Relaxed point defects in Tl3BiI6 (P21/c)

Each is one defect in a periodic cell, named by the atoms that it adds and removes. Nearby atoms may have rearranged, and its site needn't be the most stable one. Unless it was free, the lattice is the bulk crystal's, which may come from another functional.

One interstitial H atom (Bi8HI48Tl24, charge +1), loosely relaxed in r2SCAN+rVV10:
81
Lattice="3.3634 8.9849 -13.0721 -3.3634 8.9849 13.0721 13.5275 8.9849 -0.0269" pbc="T T T"
I 12.169 15.189 -11.611
I 8.635 13.301 -10.699
Bi 6.028 13.484 -9.175
Tl 2.95 10.414 -8.974
Tl 10.953 14.513 -8.254
I 14.125 16.631 -8.056
I 6.359 10.662 -8.004
I 3.34 13.585 -7.639
Tl 4.097 7.706 -6.945
I 7.313 14.979 -6.91
Tl 12.302 19.21 -6.381
I 9.644 11.907 -6.213
I 13.571 13.41 -5.491
H 7.044 7.933 -5.207
I 10.499 16.254 -5.088
I 2.71 10.322 -5.037
Tl 5.733 12.519 -4.966
Tl 13.851 16.608 -4.184
I 6.946 18.114 -4.189
I 7.137 9.183 -4.056
Bi 10.885 13.432 -3.963
I 3.538 6.191 -3.863
I 3.54 15.165 -3.844
I 11.63 19.642 -2.778
I 11.727 10.666 -2.726
Bi 4.343 17.971 -2.624
Bi 4.179 8.934 -2.546
Tl 1.268 12.183 -2.511
I 8.26 13.551 -2.466
Tl 1.291 3.155 -2.449
Tl 9.231 16.878 -1.752
Tl 9.602 7.877 -1.581
I 4.715 11.763 -1.526
I 12.492 14.832 -1.542
I 12.593 23.78 -1.503
I 1.641 8.936 -1.069
I 1.689 17.909 -1.064
I 5.54 7.433 -0.362
I 5.658 16.433 -0.404
Tl 2.85 14.716 -0.268
Tl 2.752 5.65 -0.242
Tl 10.7 12.29 0.184
Tl 10.696 21.264 0.164
I 7.929 10.472 0.29
I 7.932 19.508 0.327
I 11.935 18.109 1.032
I 11.894 9.059 1.063
I 8.875 15.192 1.44
I 1.042 3.133 1.497
I 1.152 12.175 1.595
Tl 4.293 18.992 1.707
Tl 4.37 10.101 1.76
Tl 12.307 14.885 2.31
Tl 12.2 23.8 2.402
I 5.266 13.432 2.463
Bi 9.206 9.025 2.582
Bi 9.231 18.017 2.573
I 1.936 7.314 2.686
I 1.834 16.283 2.679
I 9.977 11.829 3.767
I 9.993 20.81 3.785
Bi 2.61 13.524 3.918
Tl -0.405 10.283 4.122
I 6.641 17.827 4.119
I 6.613 8.885 4.159
Tl 7.747 14.583 4.829
I 10.856 16.643 4.98
I 3.033 10.719 5.062
I -0.062 13.509 5.456
Tl 1.18 7.799 6.292
I 3.796 15.266 6.325
Tl 9.126 19.203 6.735
I 6.174 12.107 6.858
I 10.199 13.411 7.557
I -0.61 10.347 8.037
I 7.228 16.303 8.022
Tl 2.638 12.435 8.273
Tl 10.616 16.665 8.935
Bi 7.547 13.479 9.122
I 4.953 13.693 10.688
I 1.365 11.791 11.581

One interstitial H atom (Bi8HI48Tl24, charge -1), loosely relaxed in r2SCAN+rVV10:
81
Lattice="3.3634 8.9849 -13.0721 -3.3634 8.9849 13.0721 13.5275 8.9849 -0.0269" pbc="T T T"
I 12.222 15.132 -11.68
I 8.552 13.345 -10.748
Bi 5.964 13.525 -9.158
Tl 2.977 10.321 -8.971
Tl 11.046 14.475 -8.326
I 14.19 16.601 -8.087
I 6.395 10.712 -8.045
I 3.325 13.568 -7.58
I 7.32 14.952 -6.896
Tl 4.517 7.77 -6.786
I 9.778 11.852 -6.309
Tl 12.43 19.147 -6.32
I 13.657 13.523 -5.406
I 10.509 16.247 -5.103
I 2.712 10.331 -5.024
Tl 5.815 12.42 -4.889
I 6.934 9.141 -4.184
I 6.934 18.12 -4.176
Tl 13.879 16.704 -4.063
Bi 10.89 13.439 -3.986
I 3.526 6.206 -3.843
I 3.581 15.139 -3.818
I 11.682 10.632 -2.762
I 11.644 19.657 -2.748
Bi 4.32 8.959 -2.622
Bi 4.35 17.943 -2.635
I 8.275 13.578 -2.51
Tl 1.25 12.149 -2.389
Tl 1.231 3.112 -2.337
Tl 9.285 7.916 -1.799
I 12.458 23.814 -1.574
I 4.713 11.791 -1.497
I 12.461 14.816 -1.535
Tl 9.417 16.856 -1.36
I 1.665 8.924 -1.051
I 1.659 17.855 -1.081
I 5.616 7.404 -0.409
I 5.7 16.516 -0.386
Tl 2.779 5.72 -0.214
Tl 2.946 14.665 -0.178
I 7.905 10.476 0.329
Tl 10.622 12.369 0.252
I 7.905 19.775 0.277
Tl 10.986 21.13 0.307
I 11.894 9.05 1.034
I 11.764 18.033 1.082
I 8.86 15.029 1.423
I 0.954 3.198 1.5
I 1.064 12.138 1.488
Tl 3.968 19.05 1.587
Tl 4.291 10.015 1.694
I 5.266 13.273 2.349
Tl 12.276 23.816 2.406
Bi 9.227 8.953 2.549
Tl 12.053 15.026 2.462
I 1.905 7.345 2.715
I 1.884 16.301 2.718
Bi 8.44 18.717 2.944
H 7.352 20.076 3.547
I 6.018 17.161 3.734
I 10.027 11.723 3.821
Bi 2.676 13.476 3.927
I 10.372 21.048 3.864
Tl -0.422 10.13 3.98
I 6.608 8.781 4.105
Tl 7.889 14.524 4.693
I 3.057 10.672 5.034
I 10.738 16.718 5.095
I 0.054 13.576 5.503
I 3.905 14.938 6.239
Tl 1.166 7.792 6.319
I 6.308 11.931 6.787
Tl 9.441 19.37 6.906
I 10.234 13.366 7.601
I 7.197 16.286 7.903
I -0.65 10.34 8.033
Tl 2.438 12.397 8.171
Tl 10.568 16.552 8.848
Bi 7.504 13.47 9.061
I 4.848 13.667 10.503
I 1.279 11.808 11.53

One interstitial H atom (Bi8HI48Tl24, charge -3), relaxed in r2SCAN+rVV10:
81
Lattice="3.3634 8.9849 -13.0721 -3.3634 8.9849 13.0721 13.5275 8.9849 -0.0269" pbc="T T T"
I 12.211 15.167 -11.763
I 8.564 13.658 -10.802
Bi 5.968 13.523 -9.219
Tl 3.06 10.28 -9.029
Tl 10.993 14.277 -8.267
I 6.497 10.746 -8.15
I 14.166 16.551 -8.1
I 3.388 13.463 -7.58
I 7.304 15.006 -6.967
Tl 4.487 7.758 -6.828
Tl 12.473 19.162 -6.282
I 9.562 11.857 -6.029
I 13.546 13.38 -5.443
I 2.669 10.33 -5.079
I 10.503 16.205 -5.081
Tl 6.04 12.424 -4.911
I 6.895 9.109 -4.23
Tl 13.861 16.569 -4.165
I 6.912 18.085 -4.235
I 3.495 6.193 -3.881
Bi 10.886 13.413 -3.87
I 3.595 15.152 -3.813
I 11.693 19.669 -2.816
Bi 4.264 8.983 -2.68
I 11.642 10.646 -2.628
Bi 4.374 17.952 -2.613
Tl 1.214 3.039 -2.362
Tl 1.223 12.215 -2.417
I 8.278 13.597 -2.361
Tl 9.35 7.992 -1.804
I 12.391 23.851 -1.617
I 4.699 11.776 -1.52
I 12.573 14.794 -1.475
Tl 9.476 16.964 -1.27
I 1.625 8.957 -1.124
I 1.691 17.819 -1.067
I 5.561 7.464 -0.462
I 5.791 16.447 -0.421
I 8.135 19.788 -0.33
Tl 2.695 5.744 -0.244
Tl 2.988 14.711 -0.162
Tl 10.613 12.407 0.316
Tl 10.897 21.066 0.306
I 7.905 10.486 0.366
I 11.892 9.047 1.052
I 11.818 18.02 1.108
I 1.11 12.146 1.449
I 0.988 3.177 1.477
I 8.876 15.081 1.524
Tl 5.34 19.258 1.586
Tl 4.268 10.013 1.715
Tl 12.272 23.761 2.309
I 5.274 13.239 2.405
Tl 12.089 15.01 2.447
Bi 9.215 8.919 2.569
I 1.838 7.377 2.688
I 1.904 16.275 2.729
Bi 8.076 18.827 3.543
I 10.279 21.15 3.689
I 10.064 11.682 3.838
Bi 2.638 13.468 3.924
Tl -0.518 10.219 3.97
I 5.794 16.955 4.047
I 6.597 8.705 4.091
H 6.983 20.219 4.069
Tl 7.998 14.589 4.709
I 3.01 10.644 5.017
I 11.084 16.604 5.213
I -0.012 13.563 5.461
Tl 1.044 7.773 6.293
I 3.762 14.812 6.367
Tl 9.123 18.999 6.559
I 6.34 11.936 6.723
I 10.222 13.398 7.612
I 7.194 16.299 7.869
I -0.631 10.315 8.06
Tl 2.359 12.303 8.18
Tl 10.571 16.728 8.823
Bi 7.463 13.489 9.041
I 4.749 13.931 10.29
I 1.245 11.865 11.491

One interstitial H atom (Bi8HI48Tl24, charge -2, atomic moments summing to 0.6 μB), loosely relaxed in r2SCAN+rVV10:
81
Lattice="3.3634 8.9849 -13.0721 -3.3634 8.9849 13.0721 13.5275 8.9849 -0.0269" pbc="T T T"
I 12.219 15.169 -11.718
I 8.576 13.533 -10.788
Bi 5.983 13.55 -9.202
Tl 3.058 10.277 -9.026
Tl 11.011 14.457 -8.276
I 6.483 10.737 -8.118
I 14.177 16.574 -8.101
I 3.388 13.474 -7.59
I 7.309 15.029 -6.954
Tl 4.526 7.774 -6.815
Tl 12.484 19.158 -6.289
I 9.647 11.9 -6.18
I 13.587 13.422 -5.434
I 2.704 10.327 -5.064
I 10.515 16.233 -5.085
Tl 6.009 12.43 -4.911
I 6.918 9.104 -4.228
I 6.942 18.129 -4.177
Tl 13.881 16.605 -4.143
I 3.516 6.184 -3.876
Bi 10.889 13.44 -3.917
I 3.596 15.137 -3.827
I 11.624 19.67 -2.764
Bi 4.291 8.966 -2.677
I 11.634 10.63 -2.717
Bi 4.37 17.945 -2.638
Tl 1.225 12.163 -2.382
I 8.271 13.614 -2.431
Tl 1.202 3.057 -2.345
Tl 9.299 7.937 -1.807
I 12.414 23.816 -1.586
I 4.706 11.77 -1.532
I 12.508 14.818 -1.511
Tl 9.338 17.002 -1.211
I 1.643 8.932 -1.112
I 1.695 17.83 -1.062
I 5.594 7.446 -0.45
I 5.734 16.482 -0.393
Tl 2.746 5.728 -0.259
Tl 2.977 14.673 -0.179
I 7.942 19.743 0.239
I 7.917 10.493 0.34
Tl 10.63 12.396 0.284
Tl 10.829 21.081 0.334
I 11.897 9.048 1.031
I 11.79 18.036 1.122
I 1.044 3.153 1.478
I 1.084 12.154 1.464
I 8.881 15.029 1.498
Tl 4.502 19.162 1.609
Tl 4.254 10.015 1.678
Tl 12.291 23.808 2.335
I 5.275 13.241 2.356
Tl 12.093 15.019 2.437
Bi 9.23 8.954 2.553
I 1.856 7.361 2.68
I 1.938 16.291 2.714
Bi 8.246 18.777 3.431
H 7.047 20.11 3.606
I 10.088 11.702 3.834
I 10.302 21.161 3.779
Bi 2.676 13.468 3.916
I 5.922 16.995 3.863
Tl -0.486 10.23 3.981
I 6.602 8.767 4.069
Tl 8.061 14.544 4.754
I 3.029 10.656 5.025
I 11.023 16.626 5.206
I 0.033 13.587 5.467
Tl 1.035 7.769 6.276
I 3.84 14.861 6.309
I 6.366 11.945 6.731
Tl 9.203 19.166 6.653
I 10.249 13.37 7.62
I 7.214 16.3 7.878
I -0.653 10.326 8.052
Tl 2.374 12.354 8.148
Tl 10.586 16.617 8.883
Bi 7.494 13.466 9.056
I 4.822 13.733 10.412
I 1.261 11.827 11.504

One interstitial H atom (Bi8HI48Tl24, atomic moments summing to 0.7 μB), relaxed in r2SCAN+rVV10:
81
Lattice="3.3634 8.9849 -13.0721 -3.3634 8.9849 13.0721 13.5275 8.9849 -0.0269" pbc="T T T"
I 12.218 15.173 -11.603
I 8.639 13.31 -10.684
Bi 6.024 13.475 -9.159
Tl 2.972 10.393 -8.978
Tl 10.953 14.524 -8.266
I 6.36 10.666 -7.979
I 14.093 16.637 -8.022
I 3.327 13.557 -7.628
Tl 3.999 7.682 -6.965
I 7.302 15.011 -6.916
Tl 12.21 19.222 -6.406
I 9.665 11.91 -6.228
I 13.598 13.415 -5.488
H 7.148 7.828 -5.226
I 10.514 16.251 -5.084
I 2.774 10.359 -5.024
Tl 5.811 12.513 -4.895
Tl 13.916 16.647 -4.18
I 6.945 18.128 -4.191
Bi 10.907 13.431 -3.963
I 3.583 6.21 -3.868
I 7.169 9.443 -3.791
I 3.554 15.149 -3.839
I 11.577 19.65 -2.809
I 11.719 10.654 -2.726
Bi 4.319 8.988 -2.578
Bi 4.342 17.941 -2.623
Tl 1.305 3.124 -2.432
Tl 1.214 12.129 -2.382
I 8.284 13.585 -2.44
Tl 9.217 16.894 -1.734
Tl 9.508 7.937 -1.612
I 12.506 14.81 -1.551
I 4.636 11.816 -1.452
I 12.503 23.828 -1.549
I 1.652 8.897 -1.124
I 1.686 17.88 -1.051
I 5.663 16.412 -0.399
Tl 2.751 5.688 -0.293
I 5.534 7.451 -0.308
Tl 2.835 14.665 -0.126
Tl 10.698 12.279 0.186
Tl 10.828 21.232 0.173
I 7.921 10.494 0.329
I 7.924 19.535 0.336
I 11.846 17.982 0.942
I 11.9 9.061 1.057
I 0.825 12.127 1.25
I 8.849 15.166 1.447
I 1.063 3.122 1.492
Tl 4.227 10.117 1.707
Tl 4.302 18.989 1.707
Tl 12.273 14.816 2.351
Tl 12.347 23.783 2.413
I 5.364 13.353 2.457
Bi 9.211 9.006 2.582
Bi 9.218 18.012 2.558
I 1.884 7.285 2.654
I 1.957 16.273 2.777
I 9.994 11.821 3.778
I 10.014 20.797 3.773
Tl -0.323 10.328 3.894
Bi 2.759 13.438 3.97
I 6.589 8.877 4.118
I 6.62 17.811 4.128
Tl 7.831 14.581 4.821
I 3.016 10.586 5.002
I 10.882 16.655 4.968
I -0.007 13.465 5.429
Tl 1.099 7.784 6.262
I 3.736 15.55 6.638
Tl 9.167 19.216 6.726
I 6.092 12.185 6.797
I 10.181 13.394 7.546
I -0.61 10.334 8.032
I 7.245 16.356 8.011
Tl 2.587 12.426 8.225
Tl 10.627 16.63 8.932
Bi 7.507 13.52 9.104
I 4.9 13.725 10.646
I 1.365 11.79 11.566
